Relaxed structures: P63mc PbI2(0001) [4H polytype] on P-3m1 PtS2(0001)

4 cells of PbI2(0001) on 7 of PtS2(0001), with [2-1-10] along [5-4-10]; the film is strained by +2.9% and +2.9% in the plane and −3.4% along its normal. The learned potential PET-MAD placed the film on the substrate, for up to three pairs of terminations. DFT then relaxed up to 6 Å on each side of the interface, with the rest of the substrate held and the rest of the film rigid, and the same atoms of each slab alone.

The interface (32 I, 16 Pb, 35 Pt and 70 S atoms), relaxed in r2SCAN+rVV10:
153
Lattice="-1.7781 9.2391 0 -7.1123 -6.1594 0 0 0 64" pbc="T T F"
S -7.116 -2.06 6.832
S -3.56 -2.06 6.832
S -5.338 1.02 6.832
S -1.782 1.02 6.832
S -7.116 4.1 6.832
S -3.56 4.1 6.832
S -1.782 7.179 6.832
Pt -5.338 -3.087 8.068
Pt -7.116 -0.008 8.068
Pt -3.56 -0.008 8.068
Pt -5.338 3.072 8.068
Pt -1.782 3.072 8.068
Pt -3.56 6.152 8.068
Pt -1.782 9.232 8.068
S -7.116 -4.111 9.281
S -5.338 -1.031 9.281
S -1.782 -1.031 9.281
S -7.116 2.048 9.281
S -3.56 2.048 9.281
S -5.338 5.128 9.281
S -1.782 5.128 9.281
S -7.112 -2.053 11.915
S -3.556 -2.053 11.915
S -5.334 1.027 11.915
S -1.778 1.027 11.915
S -7.112 4.106 11.915
S -3.556 4.106 11.915
S -1.778 7.186 11.915
Pt -5.334 -3.08 13.14
Pt -7.112 0 13.14
Pt -3.556 0 13.14
Pt 0 0 13.14
Pt -5.334 3.08 13.14
Pt -1.778 3.08 13.14
Pt -3.556 6.159 13.14
S -7.112 -4.106 14.365
S -5.334 -1.027 14.365
S -1.778 -1.027 14.365
S -7.112 2.053 14.365
S -3.556 2.053 14.365
S -5.334 5.133 14.365
S -1.778 5.133 14.365
S -7.112 -2.053 17.008
S -3.556 -2.053 17.008
S -5.334 1.027 17.008
S -1.778 1.027 17.008
S -7.112 4.106 17.008
S -3.556 4.106 17.008
S -1.778 7.186 17.008
Pt -5.334 -3.08 18.233
Pt -7.112 0 18.233
Pt -3.556 0 18.233
Pt 0 0 18.233
Pt -5.334 3.08 18.233
Pt -1.778 3.08 18.233
Pt -3.556 6.159 18.233
S -7.112 -4.106 19.459
S -5.334 -1.027 19.459
S -1.778 -1.027 19.459
S -7.112 2.053 19.459
S -3.556 2.053 19.459
S -5.334 5.133 19.459
S -1.778 5.133 19.459
S -7.112 -2.053 22.102
S -3.556 -2.053 22.102
S -5.334 1.027 22.102
S -1.778 1.027 22.102
S -7.112 4.106 22.102
S -3.556 4.106 22.102
S -1.778 7.186 22.102
Pt -5.334 -3.08 23.327
Pt -7.112 0 23.327
Pt -3.556 0 23.327
Pt 0 0 23.327
Pt -5.334 3.08 23.327
Pt -1.778 3.08 23.327
Pt -3.556 6.159 23.327
S -7.112 -4.106 24.552
S -5.334 -1.027 24.552
S -1.778 -1.027 24.552
S -7.112 2.053 24.552
S -3.556 2.053 24.552
S -5.334 5.133 24.552
S -1.778 5.133 24.552
S -3.557 -2.056 27.196
S -7.103 -2.043 27.191
S -5.335 1.023 27.203
S -1.771 1.015 27.189
S -7.109 4.107 27.203
S -3.566 4.109 27.188
S -1.777 7.186 27.208
Pt -5.333 -3.077 28.413
Pt -7.111 -0.001 28.422
Pt -3.551 -0.005 28.408
Pt -8.886 3.079 28.419
Pt -5.334 3.076 28.415
Pt -1.777 3.079 28.386
Pt -3.559 6.156 28.413
S -7.12 -4.091 29.633
S -3.541 2.05 29.622
S -1.788 5.121 29.636
S -5.333 -1.022 29.656
S -1.772 -1.025 29.652
S -7.11 2.054 29.666
S -5.337 5.125 29.652
I -3.405 -2.15 32.973
I -6.934 -5.32 33.06
I -7.778 -0.566 33.063
I -4.374 2.494 33.081
Pb -6.047 -2.679 34.806
Pb -2.526 0.401 34.805
Pb -3.397 5.055 34.808
Pb -6.957 1.952 34.908
I -5.151 -0.154 36.644
I -1.623 2.982 36.593
I -6.031 4.566 36.647
I -2.571 7.61 36.647
I -6.954 -5.229 39.887
I -3.398 -2.149 39.887
I -7.843 -0.609 39.887
I -4.287 2.471 39.887
Pb -5.177 -0.096 41.689
Pb -1.621 2.983 41.689
Pb -6.066 4.523 41.689
Pb -2.51 7.603 41.689
I -6.064 -2.666 43.495
I -2.508 0.414 43.495
I -6.953 1.953 43.495
I -3.397 5.033 43.495
I -6.956 -5.229 46.716
I -3.399 -2.149 46.716
I -7.845 -0.609 46.716
I -4.288 2.47 46.716
Pb -6.067 -2.663 48.516
Pb -2.511 0.417 48.516
Pb -6.956 1.957 48.516
Pb -3.4 5.036 48.516
I -5.176 -0.1 50.317
I -1.62 2.979 50.317
I -6.065 4.519 50.317
I -2.509 7.599 50.317
I -6.951 -5.231 53.561
I -3.395 -2.151 53.561
I -7.84 -0.611 53.561
I -4.284 2.469 53.561
Pb -5.172 -0.098 55.36
Pb -1.616 2.982 55.36
Pb -6.061 4.522 55.36
Pb -2.505 7.602 55.36
I -6.062 -2.665 57.168
I -2.506 0.415 57.168
I -6.951 1.955 57.168
I -3.395 5.034 57.168

The strained slab of P63mc PbI2(0001) [4H polytype] alone (32 I and 16 Pb atoms), relaxed in r2SCAN+rVV10:
48
Lattice="-1.7781 9.2391 0 -7.1123 -6.1594 0 0 0 38.4" pbc="T T F"
I -6.954 -5.228 7.122
I -3.399 -2.15 7.122
I -7.845 -0.61 7.12
I -4.285 2.469 7.121
Pb -6.064 -2.66 8.93
Pb -2.507 0.419 8.93
Pb -6.952 1.958 8.929
Pb -3.397 5.038 8.93
I -5.176 -0.094 10.73
I -1.619 2.987 10.729
I -6.065 4.525 10.729
I -2.507 7.605 10.731
I -6.954 -5.229 13.998
I -3.398 -2.149 13.998
I -7.843 -0.609 13.998
I -4.287 2.471 13.998
Pb -5.177 -0.096 15.801
Pb -1.621 2.983 15.801
Pb -6.066 4.523 15.801
Pb -2.51 7.603 15.801
I -6.064 -2.666 17.606
I -2.508 0.414 17.606
I -6.953 1.953 17.606
I -3.397 5.033 17.606
I -6.956 -5.229 20.827
I -3.399 -2.149 20.827
I -7.845 -0.609 20.827
I -4.288 2.47 20.827
Pb -6.067 -2.663 22.627
Pb -2.511 0.417 22.627
Pb -6.956 1.957 22.627
Pb -3.4 5.036 22.627
I -5.176 -0.1 24.428
I -1.62 2.979 24.428
I -6.065 4.519 24.428
I -2.509 7.599 24.428
I -6.951 -5.231 27.673
I -3.395 -2.151 27.673
I -7.84 -0.611 27.673
I -4.284 2.469 27.673
Pb -5.172 -0.098 29.471
Pb -1.616 2.982 29.471
Pb -6.061 4.522 29.471
Pb -2.505 7.602 29.471
I -6.062 -2.665 31.28
I -2.506 0.415 31.28
I -6.951 1.955 31.28
I -3.395 5.034 31.28
